Relaxed structures: F-43m CdSe(110) on Pnnm RuSb2(010)

3 cells of CdSe(110) on 4 of RuSb2(010), with [001] along [100]; the film is strained by −1.2% and −2.5% in the plane and +2.1% along its normal. The learned potential PET-MAD placed the film on the substrate, for up to three pairs of terminations. DFT then relaxed up to 6 Å on each side of the interface, with the rest of the substrate held and the rest of the film rigid, and the same atoms of each slab alone.

The interface (33 Cd, 28 Ru, 56 Sb and 33 Se atoms), relaxed in r2SCAN+rVV10:
150
Lattice="0 5.9599 0 -12.8049 0 0 0 0 60.48" pbc="T T F"
Sb -11.205 4.1 7.229
Sb -8.004 4.1 7.229
Sb -4.803 4.1 7.229
Sb -1.602 4.1 7.229
Ru -9.602 5.875 8.368
Ru -6.401 5.875 8.368
Ru -3.2 5.875 8.368
Ru 0.001 5.875 8.368
Sb -11.202 1.877 9.144
Sb -8 1.877 9.144
Sb -4.799 1.877 9.144
Sb -1.598 1.877 9.144
Sb -9.605 4.862 10.672
Sb -6.404 4.862 10.672
Sb -3.203 4.862 10.672
Sb -0.002 4.862 10.672
Ru -11.207 2.97 11.586
Ru -8.006 2.97 11.586
Ru -4.805 2.97 11.586
Ru -1.604 2.97 11.586
Sb -9.604 1.085 12.538
Sb -6.403 1.085 12.538
Sb -3.201 1.085 12.538
Sb 0 1.085 12.538
Sb -11.204 4.065 13.991
Sb -8.003 4.065 13.991
Sb -4.802 4.065 13.991
Sb -1.601 4.065 13.991
Ru -9.604 0 14.939
Ru -6.403 0 14.939
Ru -3.201 0 14.939
Ru 0 0 14.939
Sb -11.204 1.895 15.886
Sb -8.003 1.895 15.886
Sb -4.802 1.895 15.886
Sb -1.601 1.895 15.886
Sb -9.604 4.875 17.339
Sb -6.403 4.875 17.339
Sb -3.201 4.875 17.339
Sb 0 4.875 17.339
Ru -11.204 2.98 18.287
Ru -8.003 2.98 18.287
Ru -4.802 2.98 18.287
Ru -1.601 2.98 18.287
Sb -9.604 1.085 19.235
Sb -6.403 1.085 19.235
Sb -3.201 1.085 19.235
Sb 0 1.085 19.235
Sb -11.204 4.065 20.687
Sb -8.003 4.065 20.687
Sb -4.802 4.065 20.687
Sb -1.601 4.065 20.687
Ru -9.604 0 21.635
Ru -6.403 0 21.635
Ru -3.201 0 21.635
Ru 0 0 21.635
Sb -11.204 1.895 22.583
Sb -8.003 1.895 22.583
Sb -4.802 1.895 22.583
Sb -1.601 1.895 22.583
Sb -9.604 4.875 24.035
Sb -6.403 4.875 24.035
Sb -3.201 4.875 24.035
Sb 0 4.875 24.035
Ru -11.194 2.985 24.968
Ru -7.999 2.991 24.995
Ru -4.806 2.991 24.994
Ru -1.609 2.985 24.967
Sb -9.597 1.093 25.937
Sb -3.207 1.094 25.934
Sb 0.001 1.107 25.882
Sb -6.402 1.092 25.958
Sb -11.214 4.075 27.353
Sb -8.017 4.107 27.409
Sb -4.783 4.108 27.406
Sb -1.589 4.071 27.352
Ru -0.002 0.065 28.166
Ru -9.69 0.07 28.291
Ru -6.396 0.074 28.349
Ru -3.112 0.068 28.282
Sb -11.264 1.935 29.249
Sb -8.053 1.913 29.237
Sb -4.742 1.914 29.233
Sb -1.543 1.934 29.256
Se -10.46 5.207 30.877
Se -6.376 5.235 30.933
Se -2.273 5.205 30.875
Cd -12.767 3.822 31.145
Cd -8.408 3.632 31.431
Cd -4.337 3.635 31.421
Cd -10.634 0.699 33.097
Cd -2.096 0.696 33.097
Cd -6.365 0.669 33.173
Se -12.768 2.251 33.27
Se -8.498 2.159 33.537
Se -4.231 2.161 33.527
Se -10.679 5.27 35.408
Se -2.042 5.269 35.408
Cd -12.763 3.663 35.503
Se -6.358 5.23 35.452
Cd -8.535 3.789 35.599
Cd -4.183 3.783 35.595
Cd -10.625 0.68 37.686
Cd -6.357 0.68 37.686
Cd -2.089 0.68 37.686
Se -12.759 2.213 37.686
Se -8.491 2.213 37.686
Se -4.223 2.213 37.686
Cd -12.759 3.66 39.892
Cd -8.491 3.66 39.892
Cd -4.223 3.66 39.892
Se -10.625 5.193 39.891
Se -6.357 5.193 39.891
Se -2.088 5.193 39.891
Cd -10.625 0.68 42.097
Cd -6.357 0.68 42.097
Cd -2.089 0.68 42.097
Se -12.759 2.213 42.097
Se -8.491 2.213 42.097
Se -4.223 2.213 42.097
Cd -12.759 3.66 44.303
Cd -8.491 3.66 44.303
Cd -4.223 3.66 44.303
Se -10.625 5.193 44.303
Se -6.357 5.193 44.303
Se -2.088 5.193 44.303
Cd -10.625 0.68 46.508
Cd -6.357 0.68 46.508
Cd -2.089 0.68 46.508
Se -12.759 2.213 46.508
Se -8.491 2.213 46.508
Se -4.223 2.213 46.508
Cd -12.755 3.707 48.656
Cd -8.486 3.707 48.656
Cd -4.218 3.707 48.656
Se -10.622 5.243 48.753
Se -6.354 5.243 48.753
Se -2.085 5.243 48.753
Se -12.758 2.22 50.841
Se -8.49 2.22 50.841
Se -4.222 2.22 50.841
Cd -10.624 0.684 51.039
Cd -6.356 0.684 51.039
Cd -2.087 0.684 51.039
Cd -12.757 4.135 52.569
Cd -8.489 4.135 52.569
Cd -4.22 4.135 52.569
Se -10.622 5.362 53.319
Se -6.354 5.362 53.319
Se -2.085 5.362 53.319

The strained slab of F-43m CdSe(110) alone (33 Cd and 33 Se atoms), relaxed in r2SCAN+rVV10:
66
Lattice="0 5.9599 0 -12.8049 0 0 0 0 35.84" pbc="T T F"
Se -10.603 5.337 6.701
Se -6.333 5.337 6.7
Se -2.065 5.338 6.698
Cd -12.737 4.11 7.449
Cd -4.2 4.109 7.449
Cd -8.469 4.111 7.451
Cd -10.604 0.659 8.978
Cd -6.335 0.66 8.978
Cd -2.067 0.659 8.977
Se -12.739 2.194 9.178
Se -8.471 2.193 9.178
Se -4.201 2.196 9.177
Se -10.602 5.219 11.265
Se -6.334 5.219 11.265
Se -2.065 5.219 11.265
Cd -12.735 3.683 11.362
Cd -8.467 3.683 11.362
Cd -4.198 3.683 11.362
Cd -10.605 0.655 13.509
Cd -6.337 0.655 13.509
Cd -2.069 0.655 13.509
Se -12.739 2.188 13.509
Se -8.471 2.188 13.509
Se -4.203 2.188 13.509
Cd -12.739 3.635 15.715
Cd -8.471 3.635 15.715
Cd -4.203 3.635 15.715
Se -10.605 5.168 15.715
Se -6.337 5.168 15.715
Se -2.068 5.168 15.715
Cd -10.605 0.655 17.921
Cd -6.337 0.655 17.921
Cd -2.069 0.655 17.921
Se -12.739 2.188 17.921
Se -8.471 2.188 17.921
Se -4.203 2.188 17.921
Cd -12.739 3.635 20.126
Cd -8.471 3.635 20.126
Cd -4.203 3.635 20.126
Se -10.605 5.168 20.126
Se -6.337 5.168 20.126
Se -2.068 5.168 20.126
Cd -10.605 0.655 22.332
Cd -6.337 0.655 22.332
Cd -2.069 0.655 22.332
Se -12.739 2.188 22.332
Se -8.471 2.188 22.332
Se -4.203 2.188 22.332
Cd -12.735 3.683 24.479
Cd -8.466 3.683 24.479
Cd -4.198 3.683 24.479
Se -10.602 5.219 24.576
Se -6.333 5.219 24.576
Se -2.065 5.219 24.576
Se -12.738 2.195 26.664
Se -8.47 2.195 26.664
Se -4.202 2.195 26.664
Cd -10.604 0.659 26.863
Cd -6.336 0.659 26.863
Cd -2.067 0.659 26.863
Cd -12.737 4.11 28.393
Cd -8.469 4.11 28.393
Cd -4.2 4.11 28.393
Se -10.602 5.337 29.142
Se -6.334 5.337 29.142
Se -2.065 5.337 29.142
